Relaxed surfaces of Fe2Ti2O7 (C2/m)

Miller indices refer to the conventional cell with roughly a = 6.3 Å, b = 8.7 Å, c = 5.2 Å, beta = 100.8°. A slab's termination, or an adsorbate's site, needn't be the most stable one. Unless it was free, the lattice is the bulk crystal's, which may come from another functional.

A (111) slab (8 Fe, 28 O and 8 Ti atoms), relaxed in r2SCAN+U:
44
Lattice="5.3117 0 0 1.0587 7.7157 0 0 0 26.7444" pbc="T T F"
O 4.011 1.023 7.517
O 3.606 4.164 7.564
O 0.994 5.315 7.925
Fe 4.717 2.718 8.006
Ti 5.962 7.131 8.111
O 2.293 7.667 8.292
O 1.193 2.691 8.616
Ti 2.258 4.271 8.736
Fe 2.496 1.022 9.124
O 3.548 2.644 9.59
O 4.933 7.197 9.6
O 2.754 5.006 10.526
O 2.046 0.48 10.96
Fe 4.239 6.464 11.232
Ti 4.007 3.337 11.281
O 5.255 4.668 11.408
O 5.048 1.925 11.678
Ti 0.708 0.539 12.225
Fe 1.617 5.064 12.343
O 5.873 6.871 12.251
O 2.787 3.318 12.618
O 2.998 6.488 12.859
O 1.146 1.223 13.949
O 1.357 4.394 14.19
Fe 2.527 2.647 14.465
O 3.583 0.84 14.556
Ti 3.436 7.173 14.583
O 4.408 5.785 15.129
O 4.201 3.043 15.4
Ti 5.449 4.374 15.527
Fe 5.217 1.247 15.576
O 2.099 7.232 15.848
O 1.39 2.705 16.281
O 4.522 0.513 17.207
O 5.908 5.067 17.217
Fe 1.648 6.689 17.684
Ti 1.887 3.44 18.071
O 2.952 5.02 18.192
O 1.851 0.044 18.516
Ti 3.494 0.58 18.697
Fe 4.739 4.992 18.801
O 3.152 2.395 18.882
O 0.54 3.547 19.244
O 5.445 6.687 19.29

A (110) slab (6 Fe, 21 O and 6 Ti atoms), relaxed in r2SCAN+U:
33
Lattice="5.1309 0 0 0.5957 5.2782 0 0 0 29.0441" pbc="T T F"
O 2.144 1.893 7.425
O 4.998 4.555 7.56
Ti 3.408 0.743 8.149
Fe 0.771 2.994 8.11
O 4.581 1.834 9.091
O 2.438 0.013 9.455
O 1.306 3.234 9.927
Ti 2.338 4.437 10.857
Fe 5.127 2.163 11.028
O 0.8 0.52 11.645
O 3.896 3.672 11.643
O 3.724 1.179 12.394
O 1.298 3.33 12.41
Fe 5.149 4.786 12.98
Ti 2.831 2.558 13.215
O 3.878 3.67 14.238
O 1.97 1.713 14.522
O 0.657 5.035 14.807
Ti 1.109 0.869 15.83
Fe 4.517 3.92 16.065
O 2.641 0.098 16.635
O 5.347 2.248 16.65
O 3.14 2.908 17.4
O 0.639 5.033 17.402
Fe 3.943 1.264 18.017
Ti 2.197 4.268 18.188
O 2.634 0.193 19.118
O 1.502 3.413 19.59
O 4.49 1.593 19.954
Fe 3.17 0.433 20.935
Ti 0.532 2.684 20.896
O 4.669 4.15 21.485
O 1.796 1.534 21.62

A (010) slab (6 Fe, 21 O and 6 Ti atoms), relaxed in r2SCAN+U:
33
Lattice="5.1309 0 0 1.1913 6.1359 0 0 0 26.4999" pbc="T T F"
O 1.168 1.38 7.326
O 5.155 4.756 7.326
Fe 0 0 7.663
O 3.161 3.068 8.487
Ti 2.233 1.558 8.794
Ti 4.089 4.578 8.794
O 3.837 0.485 9.06
O 2.486 5.651 9.06
O 1.332 1.773 10.372
O 4.99 4.363 10.372
Fe 0 0 10.581
Fe 0.596 3.068 11.622
O 4.461 1.385 11.742
O 1.861 4.751 11.742
O 2.565 0 13.248
Ti 3.438 1.561 13.25
O 1.874 2.665 13.251
O 4.448 3.471 13.251
Ti 2.885 4.575 13.25
O 4.46 1.384 14.759
O 1.862 4.752 14.759
Fe 0.596 3.068 14.878
Fe 0 0 15.92
O 1.331 1.772 16.128
O 4.992 4.364 16.128
O 3.837 0.485 17.441
O 2.486 5.651 17.441
Ti 2.233 1.558 17.706
Ti 4.09 4.578 17.706
O 3.161 3.068 18.012
Fe 0 0 18.839
O 1.168 1.38 19.174
O 5.154 4.755 19.174

A (11-1) slab (12 Fe, 42 O and 12 Ti atoms), relaxed in r2SCAN+U with the first 24 atoms held:
66
Lattice="6.959 0 0 3.3729 10.0737 0 0 0 26.2731" pbc="T T F"
O 3.358 4.78 11.208
O 5.045 9.817 11.208
Fe 5.004 1.225 11.928
Fe 6.691 6.262 11.928
O 6.992 1.84 11.972
O 8.679 6.877 11.972
O 7.075 4.398 12.33
O 8.761 9.435 12.33
Ti 1.54 0.84 12.603
O 3.204 1.606 12.557
Ti 3.226 5.877 12.603
O 4.89 6.643 12.557
O 5.171 2.405 13.716
Ti 6.835 3.171 13.67
O 6.857 7.442 13.716
Ti 8.521 8.208 13.67
O 2.986 4.65 13.943
O 4.672 9.687 13.943
O 1.382 2.171 14.301
Fe 3.37 2.786 14.345
O 3.068 7.208 14.301
Fe 5.057 7.823 14.345
O 6.702 4.268 15.065
O 8.389 9.304 15.065
O 5.434 0.103 7.342
O 8.43 6.744 8.102
O 5.215 7.235 8.244
O 3.517 2.202 8.303
Fe 3.338 6.65 8.413
Ti 5.208 1.244 8.492
Fe 1.688 1.767 8.532
O 3.718 4.895 8.54
O 5.1 9.994 8.493
O 6.84 2.315 8.631
Ti 6.823 6.543 8.832
Ti 5.058 8.772 9.716
Ti 3.549 3.609 9.804
O 3.328 7.964 9.854
O 6.666 5.201 10.013
O 4.954 0.234 10.109
O 1.834 2.888 10.117
O 6.796 7.821 10.26
Fe 6.931 3.302 10.494
O 5.044 2.781 10.562
Fe 8.65 8.542 10.617
O 3.331 1.23 15.71
Fe 3.097 5.543 15.656
Fe 1.444 0.709 15.779
O 4.951 6.263 16.013
O 6.541 1.123 16.156
O 3.418 3.777 16.165
O 5.081 8.883 16.26
O 8.419 6.121 16.418
Ti 4.825 0.402 16.469
Ti 6.689 5.313 16.558
Ti 4.924 7.541 17.441
O 1.536 1.694 17.643
Fe 6.687 2.243 17.741
O 8.029 9.191 17.733
Ti 3.166 2.766 17.782
O 6.651 4.089 17.78
Fe 8.408 7.435 17.86
O 4.858 1.809 17.97
O 6.531 6.849 18.03
O 3.316 7.34 18.171
O 2.941 3.904 18.935

A (110) slab (24 Fe, 84 O and 24 Ti atoms), relaxed in r2SCAN+U:
132
Lattice="5.1309 0 0 2.3827 21.1127 0 0 0 30.3135" pbc="T T F"
O 4.34 1.815 7.656
O 2.489 7.361 8.044
O 3.316 12.407 8.025
O 4.22 17.49 7.951
O 6.311 14.977 8.128
O 4.438 4.762 8.249
O 5.469 9.923 8.174
O 7.312 20.106 8.366
Ti 3.995 0.455 8.783
Fe 1.161 8.395 8.825
Fe 1.964 13.429 8.785
Ti 5.397 16.399 8.814
Fe 2.896 18.459 8.807
Fe 4.972 3.119 8.854
Ti 3.686 6.289 8.901
Ti 4.525 11.326 8.861
O 4.78 21.008 9.587
O 4.982 7.284 9.8
O 5.731 12.382 9.81
O 6.594 17.48 9.754
O 4.332 15.713 10.08
O 4.408 1.663 10.159
O 3.53 10.593 10.157
O 1.156 3.334 10.315
O 2.802 5.632 10.289
O 1.787 8.553 10.626
O 2.526 13.711 10.582
O 3.418 18.799 10.595
Ti 4.319 20.291 11.171
Ti 2.158 4.404 11.419
Ti 3.573 14.924 11.49
Ti 2.858 9.715 11.555
Fe 5.623 7.46 11.734
Fe 6.33 12.713 11.733
Fe 7.049 17.957 11.697
Fe 5.2 2.105 11.815
O 0.981 0.416 12.123
O 5.796 19.592 12.108
O 3.773 3.721 12.249
O 1.189 5.732 12.29
O 5.101 14.204 12.34
O 2.684 16.283 12.313
O 4.405 8.969 12.353
O 1.929 11.058 12.38
O 5.622 17.069 12.95
O 1.247 3.282 12.966
O 2.476 13.848 13.045
O 3.065 19.075 13.033
O 1.79 8.568 13.117
O 3.96 1.248 13.153
O 4.233 6.512 13.157
O 4.859 11.726 13.169
Fe 7.029 20.576 13.55
Fe 5.06 4.811 13.597
Fe 6.358 15.347 13.598
Fe 5.683 10.061 13.717
Ti 2.875 2.607 13.809
Ti 4.647 18.41 13.767
Ti 3.972 13.112 13.943
Ti 3.343 7.89 13.953
O 5.662 19.572 14.762
O 3.822 3.721 14.898
O 4.363 9.073 14.931
O 5.042 14.239 14.921
O 1.954 1.65 14.991
O 3.917 17.459 15.078
O 3 12.358 15.236
O 2.581 7.053 15.324
O 0.714 4.982 15.417
O 1.878 15.576 15.395
O 2.556 20.742 15.384
O 1.258 10.243 15.554
Ti 1.194 0.813 16.363
Ti 2.947 16.703 16.372
Ti 1.661 6.095 16.507
Ti 2.273 11.406 16.548
Fe 6.367 19.754 16.6
Fe 4.607 3.892 16.718
Fe 5.692 14.469 16.718
Fe 5.022 9.239 16.767
O 2.059 18.089 17.147
O 2.747 0.135 17.198
O 0.304 2.191 17.159
O 5.708 7.454 17.163
O 3.289 5.421 17.348
O 3.856 10.742 17.281
O 4.443 15.969 17.27
O 6.429 12.747 17.366
O 4.99 18.759 17.935
O 3.348 2.971 18.025
O 4.236 13.533 18.002
O 1.818 15.611 17.976
O 2.514 20.847 17.962
O 0.764 4.981 18.066
O 3.557 8.288 18.193
O 6.255 10.223 18.208
Fe 4.467 6.598 18.501
Fe 4.045 1.243 18.582
Fe 5.002 11.859 18.618
Fe 5.72 17.103 18.582
Ti 3.346 14.891 18.825
Ti 4.061 20.101 18.761
Ti 2.379 4.299 18.896
Ti 2.6 9.525 19.145
O 2.75 0.151 19.689
O 3.501 11.017 19.719
O 4.392 16.106 19.733
O 1.737 3.073 20.028
O 3.381 5.371 19.998
O 5.262 7.04 20.156
O 2.587 14.102 20.235
O 3.389 19.223 20.158
O 4.687 1.42 20.515
O 6.318 17.434 20.505
O 5.456 12.336 20.561
O 2.14 8.808 20.73
Ti 0.851 2.415 21.415
Fe 3.376 0.309 21.491
Fe 4.696 5.584 21.461
Ti 5.673 8.248 21.532
Fe 4.023 11.356 21.508
Ti 1.522 13.417 21.501
Fe 4.954 16.386 21.53
Ti 2.394 18.49 21.454
O 4.738 9.709 21.948
O 5.229 3.942 22.066
O 6.581 19.893 22.141
O 5.738 14.838 22.186
O 2.048 1.342 22.271
O 3.603 17.408 22.291
O 2.699 12.326 22.363
O 5.327 6.888 22.659
